Relaxed point defects in Na5Ca7Co4N12 (Pm)

Each is one defect in a periodic cell, named by the atoms that it adds and removes. Nearby atoms may have rearranged, and its site needn't be the most stable one. Unless it was free, the lattice is the bulk crystal's, which may come from another functional.

One N vacancy (Ca21Co12N35Na15, net moment 0.6 μB), relaxed in PBEsol:
83
Lattice="7.4131 -0.0027 -6.6058 6.4262 9.7447 -0.1145 11.8622 0.0046 6.2468" pbc="T T T"
N 12.825 7.316 -5.768
Ca 9.809 4.864 -5.618
N 10.021 2.474 -5.403
Co 11.547 2.455 -4.678
Co 11.53 7.272 -4.675
Ca 14.464 7.33 -4.092
Ca 8.033 2.415 -3.974
N 14.635 4.878 -3.882
N 8.212 4.863 -3.758
N 7.974 0.005 -3.599
N 18.441 7.306 -3.149
N 12.018 2.456 -3.035
N 11.992 7.31 -3.014
Ca 5.602 0.004 -2.88
Ca 12.169 0.006 -2.861
N 5.566 2.445 -2.897
Ca 12.187 4.881 -2.807
Co 15.064 0.007 -2.239
Co 15.114 4.872 -2.24
Co 15.155 9.736 -2.234
Co 8.69 4.883 -2.114
Co 2.227 0.006 -1.963
N 16.655 0.003 -1.624
N 16.655 4.874 -1.487
N 3.834 0.001 -1.353
N 10.232 0.01 -1.394
N 10.231 4.874 -1.363
Ca 16.827 2.42 -1.282
Ca 16.836 7.323 -1.266
N 13.78 0.002 -1.171
N 20.257 4.875 -1.246
Ca 10.396 7.332 -1.153
Ca 10.411 2.432 -1.142
N 13.832 4.873 -1.135
Ca 3.971 2.422 -1.035
N 7.409 4.884 -1.009
Na 20.027 7.335 -0.99
Na 13.602 2.418 -0.872
Na 13.618 7.33 -0.903
Na 7.191 2.424 -0.782
Na 7.172 7.335 -0.744
Na 18.475 0.005 0.312
Na 18.496 4.875 0.347
Na 12.084 0.008 0.459
Na 12.075 4.889 0.463
Na 5.539 0.005 0.622
N 18.261 2.432 0.593
Na 5.646 4.866 0.582
N 18.27 7.324 0.6
Na 15.219 0.005 0.743
N 11.849 2.44 0.721
Ca 15.245 4.881 0.74
N 11.862 7.338 0.694
N 5.432 2.414 0.812
N 21.873 7.256 0.835
Na 8.878 0.007 0.95
N 15.446 2.498 0.948
Ca 8.823 4.885 0.869
Na 2.355 0.003 1.045
N 15.457 7.263 0.958
N 9.034 2.499 1.077
N 9.036 7.277 1.09
Co 16.965 2.476 1.688
Co 16.981 7.28 1.701
Co 10.556 2.479 1.821
Co 10.567 7.299 1.809
Ca 19.922 7.331 2.268
Ca 13.497 2.424 2.386
Ca 13.498 7.339 2.379
Ca 7.066 2.423 2.494
N 13.655 4.877 2.611
N 7.119 0.006 2.749
N 13.579 0.003 2.666
N 17.442 7.302 3.349
N 11.025 2.462 3.47
Ca 11.198 0.008 3.608
Ca 17.624 4.873 3.564
Ca 11.206 4.88 3.68
Co 14.127 4.886 4.254
N 15.667 4.882 5.006
Ca 15.839 7.338 5.21
N 12.797 0.006 5.339
Na 12.606 2.42 5.617
